Relaxed structures from a DFT study of CH2CH2OH adsorbed on Co(0001)

They can include metastable forms and reference structures, such as a clean host or a free molecule. Learned potentials proposed many of the starting structures, and made any amorphous part.

A slab (C2Co64H5O, net moment 103.8 μB), relaxed in rev-vdW-DF2 with the first 32 atoms held:
72
Lattice="9.913 0 0 -4.9565 8.5849 0 0 0 22.5" pbc="T T F"
Co 0 1.431 6
Co 2.478 1.431 6
Co 4.957 1.431 6
Co 7.435 1.431 6
Co -1.239 3.577 6
Co 1.239 3.577 6
Co 3.717 3.577 6
Co 6.196 3.577 6
Co -2.478 5.723 6
Co 0 5.723 6
Co 2.478 5.723 6
Co 4.957 5.723 6
Co -3.717 7.87 6
Co -1.239 7.87 6
Co 1.239 7.87 6
Co 3.717 7.87 6
Co 1.239 0.715 8.001
Co 3.717 0.715 8.001
Co 6.196 0.715 8.001
Co 8.674 0.715 8.001
Co 0 2.862 8.001
Co 2.478 2.862 8.001
Co 4.957 2.862 8.001
Co 7.435 2.862 8.001
Co -1.239 5.008 8.001
Co 1.239 5.008 8.001
Co 3.717 5.008 8.001
Co 6.196 5.008 8.001
Co -2.478 7.154 8.001
Co 0 7.154 8.001
Co 2.478 7.154 8.001
Co 4.957 7.154 8.001
Co 0.014 1.418 10.046
Co 4.956 1.418 10.04
Co 7.442 1.425 10.039
Co -1.232 3.57 10.034
Co 1.256 3.566 10.046
Co 3.717 3.565 10.042
Co 6.204 3.571 10.034
Co -2.471 5.716 10.038
Co 0.004 5.716 10.029
Co 2.486 5.72 10.032
Co 4.967 5.717 10.031
Co -3.707 7.873 10.044
Co -1.231 7.877 10.043
Co 1.249 7.865 10.033
Co 3.724 7.866 10.034
Co 2.489 1.436 10.085
Co 1.243 0.701 12.034
Co 6.187 0.707 11.978
Co 8.673 0.711 11.98
Co 4.978 2.849 11.956
Co -0.014 2.864 11.962
Co 7.44 2.851 11.984
Co -1.227 4.992 11.981
Co 1.231 5.026 11.962
Co 3.731 5.023 11.963
Co 6.197 4.995 11.978
Co -2.46 7.113 11.963
Co 0.017 7.145 11.967
Co 4.95 7.139 11.963
Co 2.483 7.155 11.978
Co 3.687 0.678 12.058
Co 2.493 2.91 12.051
C 2.529 0.44 13.79
H 1.391 0.378 13.872
O 2.547 2.873 14.199
H -2.113 8.064 14.242
H 1.605 3.022 14.415
C 2.953 1.575 14.716
H 4.047 1.623 14.812
H 2.516 1.469 15.725

A slab (C2Co64H5O, net moment 103.6 μB), relaxed in rev-vdW-DF2 with the first 32 atoms held:
72
Lattice="9.913 0 0 -4.9565 8.5849 0 0 0 22.5" pbc="T T F"
Co 0 1.431 6
Co 2.478 1.431 6
Co 4.957 1.431 6
Co 7.435 1.431 6
Co -1.239 3.577 6
Co 1.239 3.577 6
Co 3.717 3.577 6
Co 6.196 3.577 6
Co -2.478 5.723 6
Co 0 5.723 6
Co 2.478 5.723 6
Co 4.957 5.723 6
Co -3.717 7.87 6
Co -1.239 7.87 6
Co 1.239 7.87 6
Co 3.717 7.87 6
Co 1.239 0.715 8.001
Co 3.717 0.715 8.001
Co 6.196 0.715 8.001
Co 8.674 0.715 8.001
Co 0 2.862 8.001
Co 2.478 2.862 8.001
Co 4.957 2.862 8.001
Co 7.435 2.862 8.001
Co -1.239 5.008 8.001
Co 1.239 5.008 8.001
Co 3.717 5.008 8.001
Co 6.196 5.008 8.001
Co -2.478 7.154 8.001
Co 0 7.154 8.001
Co 2.478 7.154 8.001
Co 4.957 7.154 8.001
Co 0.005 1.426 10.035
Co 2.486 1.426 10.038
Co 4.965 1.425 10.038
Co 7.444 1.423 10.033
Co -1.233 3.588 10.048
Co 1.249 3.59 10.044
Co 3.727 3.571 10.033
Co 6.201 3.572 10.032
Co 2.471 5.712 10.039
Co 4.965 5.721 10.034
Co -3.712 7.864 10.037
Co -1.232 7.863 10.034
Co 1.247 7.863 10.03
Co 3.726 7.866 10.039
Co -2.459 5.713 10.051
Co 0.009 5.698 10.074
Co 1.241 0.711 11.981
Co 3.724 0.714 11.982
Co 6.202 0.713 11.98
Co 8.677 0.713 11.986
Co 0.011 2.842 11.955
Co 2.488 2.849 11.969
Co 7.427 2.836 11.958
Co 4.964 2.853 11.981
Co 3.73 5.006 11.965
Co 6.182 5 11.969
Co -2.485 7.169 11.969
Co 0.01 7.168 11.957
Co 2.489 7.156 11.965
Co 4.962 7.153 11.981
Co -1.253 5.009 12.064
Co 1.275 5.002 12.092
C 1.285 4.911 14.111
O -1.204 4.997 14.177
H 1.43 3.867 14.442
H -1.309 4.057 14.424
H 2.166 5.477 14.46
H -0.006 6.591 14.599
C 0.047 5.5 14.748
H 0 5.294 15.834

A slab (C2Co64H5O, net moment 103.7 μB), relaxed in rev-vdW-DF2 with the first 32 atoms held:
72
Lattice="9.913 0 0 -4.9565 8.5849 0 0 0 22.5" pbc="T T F"
Co 0 1.431 6
Co 2.478 1.431 6
Co 4.957 1.431 6
Co 7.435 1.431 6
Co -1.239 3.577 6
Co 1.239 3.577 6
Co 3.717 3.577 6
Co 6.196 3.577 6
Co -2.478 5.723 6
Co 0 5.723 6
Co 2.478 5.723 6
Co 4.957 5.723 6
Co -3.717 7.87 6
Co -1.239 7.87 6
Co 1.239 7.87 6
Co 3.717 7.87 6
Co 1.239 0.715 8.001
Co 3.717 0.715 8.001
Co 6.196 0.715 8.001
Co 8.674 0.715 8.001
Co 0 2.862 8.001
Co 2.478 2.862 8.001
Co 4.957 2.862 8.001
Co 7.435 2.862 8.001
Co -1.239 5.008 8.001
Co 1.239 5.008 8.001
Co 3.717 5.008 8.001
Co 6.196 5.008 8.001
Co -2.478 7.154 8.001
Co 0 7.154 8.001
Co 2.478 7.154 8.001
Co 4.957 7.154 8.001
Co 0.011 1.425 10.033
Co 2.488 1.428 10.03
Co -1.243 3.571 10.045
Co 1.245 3.576 10.033
Co 3.733 3.568 10.043
Co -2.468 5.718 10.033
Co 0.007 5.72 10.038
Co 2.481 5.72 10.031
Co 4.965 5.717 10.031
Co -3.707 7.864 10.037
Co -1.229 7.864 10.031
Co 1.245 7.879 10.04
Co 3.727 7.86 10.032
Co 4.976 1.434 10.064
Co 7.436 1.429 10.054
Co 6.198 3.561 10.066
Co 1.25 0.706 11.976
Co 3.718 0.693 11.957
Co 8.707 0.685 11.965
Co 0.02 2.861 11.966
Co 2.46 2.859 11.966
Co 4.914 2.873 12.044
Co 7.45 2.851 12.034
Co -1.232 5.01 11.978
Co 1.24 5.01 11.98
Co 3.713 5.03 11.96
Co 6.21 5.025 11.96
Co -2.467 7.147 11.98
Co 2.482 7.141 11.971
Co 4.971 7.144 11.979
Co 0.015 7.163 11.974
Co 6.237 0.729 12.059
C 6.993 1.616 13.804
H 7.637 2.552 13.893
O 4.885 2.842 14.186
H 7.644 0.841 14.251
H 5.226 3.733 14.405
C 5.795 1.839 14.72
H 5.195 0.924 14.823
H 6.105 2.173 15.727

A slab (C2Co64H5O, net moment 103.9 μB), relaxed in rev-vdW-DF2 with the first 32 atoms held:
72
Lattice="9.913 0 0 -4.9565 8.5849 0 0 0 22.5" pbc="T T F"
Co 0 1.431 6
Co 2.478 1.431 6
Co 4.957 1.431 6
Co 7.435 1.431 6
Co -1.239 3.577 6
Co 1.239 3.577 6
Co 3.717 3.577 6
Co 6.196 3.577 6
Co -2.478 5.723 6
Co 0 5.723 6
Co 2.478 5.723 6
Co 4.957 5.723 6
Co -3.717 7.87 6
Co -1.239 7.87 6
Co 1.239 7.87 6
Co 3.717 7.87 6
Co 1.239 0.715 8.001
Co 3.717 0.715 8.001
Co 6.196 0.715 8.001
Co 8.674 0.715 8.001
Co 0 2.862 8.001
Co 2.478 2.862 8.001
Co 4.957 2.862 8.001
Co 7.435 2.862 8.001
Co -1.239 5.008 8.001
Co 1.239 5.008 8.001
Co 3.717 5.008 8.001
Co 6.196 5.008 8.001
Co -2.478 7.154 8.001
Co 0 7.154 8.001
Co 2.478 7.154 8.001
Co 4.957 7.154 8.001
Co 0.012 1.423 10.028
Co 2.488 1.426 10.032
Co 4.967 1.425 10.039
Co 7.443 1.425 10.033
Co -1.232 3.571 10.032
Co 1.249 3.583 10.045
Co 3.73 3.583 10.044
Co 6.205 3.57 10.035
Co -2.469 5.722 10.032
Co 0.018 5.715 10.043
Co 4.958 5.716 10.045
Co -3.707 7.865 10.038
Co -1.228 7.867 10.034
Co 1.258 7.86 10.041
Co 3.714 7.857 10.043
Co 2.477 5.714 10.085
Co 1.252 0.723 11.98
Co 3.729 0.716 11.983
Co 6.212 0.701 11.977
Co 8.678 0.722 11.966
Co -0.005 2.835 11.961
Co 2.49 2.84 11.96
Co 4.968 2.854 11.98
Co 7.438 2.853 11.978
Co -1.255 5.001 11.964
Co 3.735 5.009 12.036
Co 6.219 4.998 11.965
Co -2.461 7.153 11.978
Co 0.004 7.168 11.958
Co 4.991 7.179 11.962
Co 1.194 4.986 12.052
Co 2.53 7.135 12.059
C 3.308 6.247 13.796
H 3.939 5.299 13.88
O 1.195 5.037 14.201
H 3.976 7.009 14.244
H 1.536 4.146 14.418
C 2.115 6.036 14.722
H 1.522 6.956 14.826
H 2.432 5.706 15.728

A slab (C2Co64H5O, net moment 103.9 μB), relaxed in rev-vdW-DF2 with the first 32 atoms held:
72
Lattice="9.913 0 0 -4.9565 8.5849 0 0 0 22.5" pbc="T T F"
Co 0 1.431 6
Co 2.478 1.431 6
Co 4.957 1.431 6
Co 7.435 1.431 6
Co -1.239 3.577 6
Co 1.239 3.577 6
Co 3.717 3.577 6
Co 6.196 3.577 6
Co -2.478 5.723 6
Co 0 5.723 6
Co 2.478 5.723 6
Co 4.957 5.723 6
Co -3.717 7.87 6
Co -1.239 7.87 6
Co 1.239 7.87 6
Co 3.717 7.87 6
Co 1.239 0.715 8.001
Co 3.717 0.715 8.001
Co 6.196 0.715 8.001
Co 8.674 0.715 8.001
Co 0 2.862 8.001
Co 2.478 2.862 8.001
Co 4.957 2.862 8.001
Co 7.435 2.862 8.001
Co -1.239 5.008 8.001
Co 1.239 5.008 8.001
Co 3.717 5.008 8.001
Co 6.196 5.008 8.001
Co -2.478 7.154 8.001
Co 0 7.154 8.001
Co 2.478 7.154 8.001
Co 4.957 7.154 8.001
Co 0.001 1.417 10.045
Co 2.488 1.426 10.039
Co 4.974 1.42 10.041
Co -1.24 3.567 10.044
Co 1.248 3.571 10.032
Co 3.725 3.57 10.034
Co 6.211 3.567 10.043
Co -2.47 5.721 10.031
Co 0.013 5.718 10.028
Co 2.487 5.717 10.037
Co 4.962 5.717 10.032
Co -3.707 7.866 10.035
Co -1.231 7.866 10.033
Co 1.248 7.88 10.043
Co 3.725 7.873 10.046
Co 7.441 1.437 10.086
Co 1.25 0.71 11.98
Co 3.737 0.71 11.978
Co 8.679 0.701 12.039
Co 0.025 2.864 11.96
Co 2.483 2.852 11.983
Co 4.946 2.852 11.958
Co 7.431 2.915 12.05
Co -1.218 5.028 11.96
Co 1.239 4.994 11.98
Co 3.727 4.995 11.978
Co 6.193 5.027 11.964
Co -0.003 7.148 11.966
Co 2.474 7.112 11.961
Co 4.976 7.14 11.966
Co -2.47 7.157 11.978
Co 6.238 0.682 12.062
C 7.386 0.469 13.803
H 8.52 0.382 13.887
O 7.399 2.906 14.194
H 2.09 8.102 14.254
H -1.568 3.045 14.403
C 6.981 1.616 14.723
H 5.889 1.681 14.824
H 7.423 1.51 15.73
